Relaxed surfaces of SrPBeO4F (P21/c)

Miller indices refer to the conventional cell with roughly a = 4.9 Å, b = 7.9 Å, c = 9.9 Å, beta = 90.4°. A slab's termination, or an adsorbate's site, needn't be the most stable one. Unless it was free, the lattice is the bulk crystal's, which may come from another functional.

A (10-2) slab (12 Be, 12 F, 48 O, 12 P and 12 Sr atoms), relaxed in r2SCAN+rVV10:
96
Lattice="7.851 0 0 0 13.7191 0 0 0 25.5679" pbc="T T F"
O 3.149 5.907 7.733
O 0.777 12.766 7.733
O 1.01 4.614 8.1
O 2.916 11.474 8.1
Be 4.572 6.047 8.172
Be 7.204 12.907 8.172
F 6.775 0.626 8.457
O 5.549 4.92 8.514
F 5.001 7.485 8.457
O 6.228 11.779 8.514
O 2.718 0.292 8.623
P 1.856 5.759 8.598
O 1.207 7.152 8.623
P 2.069 12.619 8.598
Sr 0.978 2.263 8.697
Sr 2.947 9.123 8.697
F 3.174 3.063 9.482
F 0.751 9.923 9.482
Sr 4.718 1.185 9.792
Sr 7.059 8.044 9.792
P 6.024 4.624 9.943
P 5.753 11.483 9.943
O 6.641 3.187 9.993
O 5.135 10.047 9.993
O 2.34 5.446 10.071
O 1.586 12.305 10.071
Be 3.243 4.226 10.537
O 6.984 5.676 10.453
Be 0.683 11.085 10.537
O 4.793 12.535 10.453
O 4.773 4.582 10.861
O 7.003 11.442 10.861
O 0.828 2.189 11.219
O 3.098 9.049 11.219
Be 7.165 2.648 11.496
Be 4.612 9.507 11.496
O 3.081 1.196 11.658
O 0.845 8.055 11.658
O 6.177 1.456 11.965
O 2.665 3.674 12.007
O 5.6 8.315 11.965
O 1.261 10.534 12.007
P 2.089 2.233 12.131
P 1.837 9.092 12.131
Sr 0.928 5.647 12.196
Sr 2.997 12.506 12.196
F 7.11 3.801 12.532
F 4.667 10.661 12.532
F 3.184 6.52 13.035
F 0.741 13.38 13.035
P 5.763 1.229 13.437
Sr 4.854 4.675 13.372
P 6.014 8.089 13.437
Sr 6.923 11.535 13.372
O 1.674 2.007 13.603
O 6.591 6.647 13.561
O 2.251 8.866 13.603
O 5.186 13.507 13.561
O 4.77 2.267 13.91
O 7.006 9.126 13.91
Be 0.686 0.815 14.072
Be 3.24 7.674 14.072
O 7.023 1.273 14.349
O 4.753 8.132 14.349
O 0.848 5.74 14.707
O 3.078 12.599 14.707
Be 7.168 6.096 15.031
Be 4.608 12.955 15.031
O 3.058 4.646 15.115
O 0.867 11.506 15.115
O 6.265 4.876 15.497
O 5.511 11.736 15.497
O 1.21 0.275 15.574
P 2.098 5.698 15.625
O 2.716 7.135 15.574
P 1.827 12.557 15.625
Sr 3.133 2.277 15.776
Sr 0.792 9.137 15.776
F 4.677 0.399 16.086
F 7.1 7.259 16.086
Sr 6.873 1.199 16.87
O 5.133 3.17 16.945
Sr 4.904 8.058 16.87
O 6.644 10.03 16.945
P 5.782 4.563 16.97
P 5.995 11.422 16.97
F 1.076 2.837 17.111
O 1.623 5.402 17.054
F 2.85 9.696 17.111
O 2.303 12.262 17.054
Be 0.647 4.274 17.396
Be 3.279 11.134 17.396
O 4.935 5.707 17.468
O 6.841 12.567 17.468
O 7.074 4.415 17.835
O 4.702 11.275 17.835

A (010) slab (8 Be, 8 F, 32 O, 8 P and 8 Sr atoms), relaxed in r2SCAN+rVV10:
64
Lattice="4.9538 0 0 0.3194 9.8123 0 0 0 29.6948" pbc="T T F"
F 1.149 1.572 7.784
O 1.506 4.634 7.843
O 2.174 8.104 7.775
Be 2.584 1.569 8.035
Sr 0.229 6.642 8.056
O 3.331 2.905 8.306
O 3.229 0.277 8.597
P 2.485 4.11 8.851
P 2.667 8.849 9.003
O 3.472 5.228 9.293
O 3.64 7.853 9.751
O 1.563 9.313 9.946
Sr 4.967 1.691 10
O 1.785 3.542 10.12
F 1.396 6.52 10.21
Be 2.959 6.422 10.274
Be 2.356 3.359 11.607
F 3.908 3.232 11.66
O 3.709 0.433 11.783
O 3.46 6.302 11.776
Sr 0.322 8.104 11.819
O 1.68 1.919 12.136
O 1.9 4.519 12.639
P 2.613 0.825 12.75
P 2.789 5.715 13.041
O 2.057 9.428 13.146
O 1.864 6.838 13.61
Sr 0.132 3.182 13.941
O 3.227 1.437 14.033
O 3.862 5.32 14.032
F 4.108 8.156 14.077
Be 2.555 8.252 14.148
Be 2.718 1.56 15.547
F 1.165 1.656 15.618
O 1.411 4.492 15.663
O 2.046 8.375 15.662
Sr 5.141 6.63 15.754
O 3.409 2.975 16.084
O 3.216 0.384 16.549
P 2.484 4.097 16.654
P 2.66 8.987 16.945
O 3.373 5.293 17.055
O 3.593 7.893 17.559
Sr 4.951 1.708 17.875
O 1.813 3.51 17.919
O 1.564 9.379 17.912
F 1.365 6.58 18.035
Be 2.917 6.453 18.087
Be 2.314 3.39 19.421
F 3.877 3.292 19.485
O 3.488 6.27 19.575
O 3.71 0.499 19.749
Sr 0.306 8.122 19.694
O 1.633 1.959 19.944
O 1.801 4.585 20.402
P 2.606 0.963 20.691
P 2.788 5.702 20.844
O 2.044 9.536 21.098
O 1.942 6.907 21.388
Sr 5.045 3.17 21.639
Be 2.689 8.243 21.66
O 3.099 1.708 21.92
O 3.768 5.179 21.852
F 4.124 8.24 21.911

A (011) slab (8 Be, 8 F, 32 O, 8 P and 8 Sr atoms), relaxed in r2SCAN+rVV10:
64
Lattice="4.9538 0 0 0.3194 12.5666 0 0 0 28.1345" pbc="T T F"
O 1.608 9.893 7.873
O 3.529 8.243 8.309
Sr 5.11 11.685 8.462
O 1.224 1.054 8.764
P 2.548 9.247 8.866
F 1.286 4.84 8.999
O 2.956 2.786 9.422
Sr 4.929 6.831 9.637
O 3.345 10.4 9.587
Be 2.449 4.205 9.661
P 2.167 1.529 9.83
O 1.703 8.539 9.994
O 3.168 0.361 10.185
Be 2.793 11.449 10.637
F 1.233 11.561 10.634
O 3.158 5.167 10.684
O 1.46 1.887 11.175
Be 2.234 8.184 11.446
F 3.794 8.036 11.466
O 1.551 6.712 11.849
P 2.482 5.485 12.064
O 3.259 11.141 12.159
Sr 4.672 0.464 12.31
Be 2.038 2.719 12.428
O 1.585 4.284 12.443
F 3.588 2.69 12.564
O 1.752 9.161 12.619
O 3.548 5.766 13.101
P 2.362 10.456 13.208
O 1.353 1.975 13.75
Sr 4.805 7.891 13.736
O 1.259 11.368 13.693
O 3.375 0.59 14.441
Sr 4.784 4.068 14.398
O 3.281 9.983 14.385
P 2.272 1.502 14.926
O 1.087 6.193 15.033
O 2.883 2.797 15.516
F 1.046 9.268 15.571
O 3.049 7.674 15.692
Be 2.596 9.239 15.707
Sr 4.916 11.495 15.825
O 1.376 0.817 15.975
P 2.152 6.473 16.071
O 3.083 5.247 16.286
Be 2.4 3.774 16.688
F 0.84 3.923 16.668
O 3.174 10.072 16.96
F 3.402 0.397 17.501
Be 1.841 0.509 17.498
O 1.477 6.791 17.451
O 1.466 11.597 17.95
O 2.932 3.419 18.141
P 2.467 10.429 18.305
O 1.29 1.558 18.548
Sr 4.659 5.127 18.498
Be 2.186 7.753 18.474
O 1.679 9.172 18.712
F 3.348 7.118 19.136
P 2.087 2.712 19.269
O 3.411 10.904 19.371
Sr 4.478 0.273 19.672
O 1.105 3.715 19.825
O 3.027 2.065 20.262

A (11-1) slab (12 Be, 12 F, 48 O, 12 P and 12 Sr atoms), relaxed in r2SCAN+rVV10:
96
Lattice="9.2832 0 0 -2.473 10.5661 0 0 0 28.4722" pbc="T T F"
O -0.022 5.659 7.714
O 6.873 0.591 8.809
P 0.193 6.436 8.946
O 1.505 7.286 9.025
O -0.951 7.464 9.242
O 3.719 8.775 9.239
Be 7.498 1.873 9.347
Sr 5.963 7.569 9.35
F 2.316 3.983 9.626
O -0.332 2.041 9.689
F 6.535 2.957 9.837
P 3.617 10.225 9.753
O 4.645 0.124 9.876
Be 2.737 7.597 9.915
Sr 4.002 2.476 10.204
O 0.222 5.504 10.245
F 6.715 9.586 10.326
O 3.893 6.47 10.385
Sr 0.1 9.351 10.45
O 1.882 1.268 10.629
Be 1.398 4.555 10.704
P 0.529 1.877 10.952
O 4.315 10.285 11.151
F 2.153 8.206 11.268
Sr 7.604 4.631 11.493
Be 5.887 10.169 11.515
O 0.649 3.294 11.587
O 6.734 6.975 11.636
O 4.763 4.525 11.723
P 3.767 5.749 11.751
O 2.346 5.176 11.895
O 9.027 0.994 11.961
O 4.287 2.097 12.666
O -0.86 8.537 12.665
P 7.008 7.918 12.795
O 5.998 9.113 12.802
O 4.076 6.658 12.924
O 1.004 10.312 13.008
Be 4.854 3.566 13.085
Sr 3.353 9.027 13.19
O 6.403 3.585 13.492
F -0.521 5.531 13.477
P 3.486 1.176 13.621
Be 0.166 9.098 13.766
O 2.088 1.699 13.863
Sr 1.443 4.093 13.995
F 6.677 0.541 14.249
F 3.959 4.121 14.224
O 6.906 7.192 14.151
O 1.257 8.036 14.321
Sr -0.09 0.569 14.477
O 8.548 2.963 14.609
Be -1.286 6.13 14.706
P 7.151 3.486 14.851
O 4.233 1.078 14.98
F -0.599 9.697 14.995
Sr 4.81 6.201 15.282
Be 5.782 1.096 15.387
O 7.159 4.916 15.464
O 4.087 8.57 15.549
O 2.165 6.116 15.67
P 1.155 7.31 15.677
O 6.349 2.565 15.806
O -0.26 6.691 15.807
O 1.609 3.668 16.511
O 5.817 10.052 16.577
O 5.873 0.137 16.749
P 4.396 9.479 16.721
O 1.429 8.253 16.836
O 0.704 1.368 16.885
Sr 3.032 0.031 16.979
Be 2.276 5.059 16.957
F 6.01 7.023 17.205
O 3.848 4.943 17.322
P 0.824 2.785 17.52
Be 9.238 0.107 17.768
O -0.53 3.394 17.844
Sr -1.22 5.878 18.023
F 1.448 5.642 18.147
O 4.27 8.758 18.087
O -1.342 9.724 18.227
Sr 6.635 2.186 18.268
F 4.101 1.705 18.635
O 5.991 4.539 18.597
Be 5.426 7.631 18.558
P 4.546 5.003 18.719
F 8.32 0.679 18.846
O 1.685 2.621 18.783
Be 3.138 2.789 19.125
Sr 2.2 7.66 19.122
O 4.444 6.453 19.233
O -0.169 7.764 19.231
O 6.658 7.942 19.447
P -1.314 8.792 19.526
O 3.763 4.071 19.663
O -1.098 9.569 20.758

A (001) slab (8 Be, 8 F, 32 O, 8 P and 8 Sr atoms), relaxed in r2SCAN+rVV10:
64
Lattice="4.9538 0 0 0 7.851 0 0 0 33.9726" pbc="T T F"
F 1.072 1.304 7.369
O 1.441 4.85 7.775
Sr 4.65 3.27 7.966
O 2.563 7.082 8.108
Be 2.123 0.654 8.199
P 2.224 5.712 8.743
O 2.815 1.704 9.182
O 3.512 4.989 9.156
O 0.834 3.003 10.084
O 1.427 6.034 10.057
P 1.96 2.058 10.436
O 1.351 0.743 10.974
Be 1.896 7.085 11.162
Sr 4.585 4.844 11.348
F 3.446 7.095 11.298
O 2.893 2.647 11.531
O 1.205 6.613 12.616
Sr 4.49 0.869 12.816
F 0.669 3.127 12.871
Be 2.219 3.203 12.967
O 2.732 4.708 13.099
P 2.126 5.996 13.714
O 2.725 2.203 14.136
O 3.235 6.95 14.104
O 1.247 5.613 14.923
O 0.754 0.854 14.97
P 1.852 1.823 15.352
O 1.232 3.106 15.957
Be 1.744 4.615 16.093
F 3.297 4.686 16.191
Sr 4.453 6.944 16.256
O 2.781 1.224 16.456
O 1.055 5.15 17.517
Sr 4.337 3.019 17.716
F 0.539 0.76 17.781
Be 2.092 0.689 17.879
O 2.604 7.032 18.016
P 1.984 5.748 18.621
O 2.589 1.687 19.049
O 3.082 4.779 19.003
O 1.111 6.128 19.836
O 0.601 3.025 19.869
P 1.71 2.07 20.259
O 1.103 0.783 20.873
Be 1.617 7.128 21.005
F 3.167 7.052 21.101
Sr 4.299 4.794 21.157
O 2.631 2.687 21.357
O 0.943 6.572 22.442
Sr 4.205 0.919 22.624
F 0.39 3.169 22.675
Be 1.94 3.16 22.811
O 2.485 4.668 22.998
P 1.876 5.983 23.537
O 2.408 2.109 23.915
O 3.002 6.929 23.888
O 0.324 1.063 24.816
O 1.021 5.629 24.791
P 1.612 1.786 25.229
Be 1.713 4.579 25.773
O 1.273 3.157 25.865
Sr 4.139 7.196 26.007
O 2.395 0.925 26.198
F 2.763 5.229 26.603

A (10-2) slab (20 Be, 20 F, 80 O, 20 P and 20 Sr atoms), relaxed in r2SCAN+rVV10 with the first 64 atoms held:
160
Lattice="7.851 0 0 0 13.7191 0 0 0 32.6541" pbc="T T F"
F 3.147 6.493 13.008
F 0.779 13.353 13.008
Sr 4.813 4.679 13.339
Sr 6.964 11.538 13.339
P 5.764 1.241 13.458
P 6.013 8.1 13.458
O 1.705 1.977 13.584
O 6.613 6.664 13.57
O 2.22 8.837 13.584
O 5.164 13.524 13.57
Be 0.704 0.794 14.05
O 4.797 2.285 13.972
Be 3.222 7.654 14.05
O 6.979 9.145 13.972
O 7.046 1.244 14.325
O 4.731 8.104 14.325
O 0.805 5.68 14.786
O 3.12 12.54 14.786
O 3.054 4.639 15.139
Be 7.147 6.13 15.061
O 0.872 11.498 15.139
Be 4.629 12.99 15.061
O 1.238 0.26 15.541
O 6.146 4.947 15.527
O 2.687 7.12 15.541
O 5.631 11.807 15.527
P 2.087 5.683 15.653
P 1.838 12.543 15.653
Sr 3.038 2.246 15.772
Sr 0.887 9.105 15.772
F 4.704 0.431 16.103
F 7.072 7.29 16.103
F 0.779 3.096 16.551
F 3.147 9.956 16.551
Sr 6.964 1.281 16.882
Sr 4.813 8.141 16.882
P 5.764 4.703 17.001
P 6.013 11.563 17.001
O 5.164 3.267 17.113
O 1.705 5.439 17.127
O 6.613 10.126 17.113
O 2.22 12.299 17.127
O 4.797 5.748 17.515
O 6.979 12.607 17.515
Be 0.704 4.256 17.593
Be 3.222 11.116 17.593
O 7.046 4.706 17.868
O 4.731 11.566 17.868
O 3.12 2.283 18.329
O 0.805 9.142 18.329
Be 4.629 2.733 18.605
Be 7.147 9.592 18.605
O 0.872 1.242 18.682
O 3.054 8.101 18.682
O 5.631 1.55 19.07
O 1.238 3.722 19.084
O 6.146 8.409 19.07
O 2.687 10.582 19.084
P 1.838 2.286 19.196
P 2.087 9.146 19.196
Sr 3.038 5.708 19.316
Sr 0.887 12.567 19.316
F 4.704 3.893 19.646
F 7.072 10.753 19.646
O 3.144 5.888 7.743
O 0.782 12.748 7.743
O 0.991 4.619 8.094
O 2.935 11.479 8.094
Be 4.569 6.045 8.166
Be 7.208 12.905 8.166
F 6.785 0.628 8.447
F 4.992 7.487 8.447
O 5.559 4.928 8.503
O 6.218 11.787 8.503
O 2.72 0.297 8.609
P 1.842 5.759 8.598
O 1.206 7.157 8.609
P 2.083 12.618 8.598
Sr 0.973 2.269 8.694
Sr 2.953 9.128 8.694
F 3.167 3.07 9.468
F 0.758 9.929 9.468
Sr 4.718 1.186 9.778
Sr 7.058 8.046 9.778
P 6.019 4.631 9.937
P 5.757 11.49 9.937
O 6.632 3.193 9.995
O 5.145 10.052 9.995
O 2.309 5.444 10.075
O 1.617 12.304 10.075
Be 3.226 4.232 10.524
O 6.976 5.68 10.458
Be 0.699 11.091 10.524
O 4.8 12.539 10.458
O 4.758 4.597 10.842
O 7.019 11.456 10.842
O 0.814 2.187 11.22
O 3.112 9.047 11.22
Be 7.148 2.652 11.501
Be 4.628 9.511 11.501
O 3.08 1.193 11.623
O 0.845 8.052 11.623
O 6.143 1.478 11.975
O 2.661 3.669 11.996
O 5.634 8.338 11.975
O 1.265 10.528 11.996
P 2.089 2.224 12.111
P 1.836 9.083 12.111
Sr 0.902 5.646 12.222
Sr 3.023 12.505 12.222
F 7.092 3.807 12.539
F 4.684 10.667 12.539
F 0.759 6.579 20.115
F 3.167 13.439 20.115
Sr 6.949 4.741 20.432
Sr 4.828 11.6 20.432
P 6.015 1.303 20.543
P 5.762 8.163 20.543
O 2.217 2.049 20.679
O 5.19 6.718 20.658
O 1.708 8.908 20.679
O 6.586 13.577 20.658
O 7.006 2.334 21.031
O 4.771 9.194 21.031
Be 3.223 0.875 21.153
Be 0.703 7.735 21.153
O 4.739 1.34 21.435
O 7.037 8.199 21.435
O 3.093 5.79 21.813
O 0.832 12.649 21.813
Be 4.625 6.155 22.13
Be 7.152 13.014 22.13
O 0.875 4.707 22.196
O 3.051 11.566 22.196
O 5.542 4.942 22.579
O 6.234 11.802 22.579
O 2.706 0.334 22.659
P 1.832 5.756 22.717
O 1.219 7.194 22.659
P 2.094 12.615 22.717
Sr 0.793 2.341 22.876
Sr 3.133 9.2 22.876
F 7.093 0.457 23.186
F 4.684 7.317 23.186
Sr 4.898 1.258 23.96
O 6.645 3.23 24.045
Sr 6.878 8.118 23.96
O 5.131 10.089 24.045
P 6.009 4.628 24.057
P 5.768 11.488 24.057
F 2.86 2.899 24.207
O 2.292 5.459 24.151
F 1.066 9.759 24.207
O 1.633 12.318 24.151
Be 3.282 4.341 24.488
Be 0.643 11.201 24.488
O 6.86 5.767 24.56
O 4.916 12.627 24.56
O 4.707 4.498 24.911
O 7.069 11.358 24.911
